Relaxed crystal structures

Y3GaO6 (Ia-3), relaxed in r2SCAN:
{"group": "Ia-3", "cell": {"a": 10.291}, "sites": [["Ga", "8b", 0.25, 0.25, 0.25], ["Y", "24d", 0.963, 0, 0.25], ["O", "48e", 0.3824, 0.163, 0.3757]]}
